Relaxed crystal structures

SnIF (Pnma), relaxed in r2SCAN+rVV10:
{"group": "Pnma", "cell": {"a": 11.099, "b": 6.051, "c": 5.106}, "sites": [["Sn", "4c", 0.0776, 0.25, 0.2537], ["I", "4c", 0.2922, 0.25, 0.9142], ["F", "4a", 0, 0, 0]]}

SnClF (Pnma), relaxed in r2SCAN+rVV10:
{"group": "Pnma", "cell": {"a": 11.448, "b": 4.336, "c": 5.568}, "sites": [["Sn", "4c", 0.9099, 0.25, 0.7899], ["Cl", "4c", 0.78, 0.25, 0.1489], ["F", "4c", 0.0484, 0.25, 1.0708]]}

BOF (P212121), relaxed in r2SCAN+rVV10:
{"group": "P2_12_12_1", "cell": {"a": 6.826, "b": 4.324, "c": 4.626}, "sites": [["B", "4a", 0.0448, 0.0987, 0.3605], ["O", "4a", 0.9494, -0.0893, 0.1723], ["F", "4a", 0.1324, -0.0138, 0.5955]]}

ScOF (P21/c), relaxed in r2SCAN+rVV10:
{"group": "P2_1/c", "cell": {"a": 5.145, "b": 5.137, "c": 5.221, "beta": 99.65}, "sites": [["Sc", "4e", 0.3079, 0.0279, 0.2128], ["F", "4e", 0.0587, 0.3294, 0.3383], ["O", "4e", 0.4548, 0.754, 0.4878]]}

BOF (P63), relaxed in r2SCAN+rVV10:
{"group": "P6_3", "cell": {"a": 6.992, "c": 4.081}, "sites": [["B", "6c", 0.2339, 0.0523, 0.5], ["O", "6c", 0.2143, 0.0479, 0.8632], ["F", "6c", 0.4318, 0.0961, 0.399]]}

BOF (P42/m), relaxed in r2SCAN+rVV10:
{"group": "P4_2/m", "cell": {"a": 6.489, "c": 2.486}, "sites": [["B", "4j", 0.2364, 0.0911, 0], ["O", "4j", 0.0373, 0.2217, 0], ["F", "4j", 0.4018, 0.211, 0]]}

BOF (P63/m), relaxed in r2SCAN+rVV10:
{"group": "P6_3/m", "cell": {"a": 8.549, "c": 2.486}, "sites": [["B", "6h", 0.305, 0.0698, 0.25], ["O", "6h", 0.2557, 0.2192, 0.25], ["F", "6h", 0.4831, 0.1413, 0.25]]}
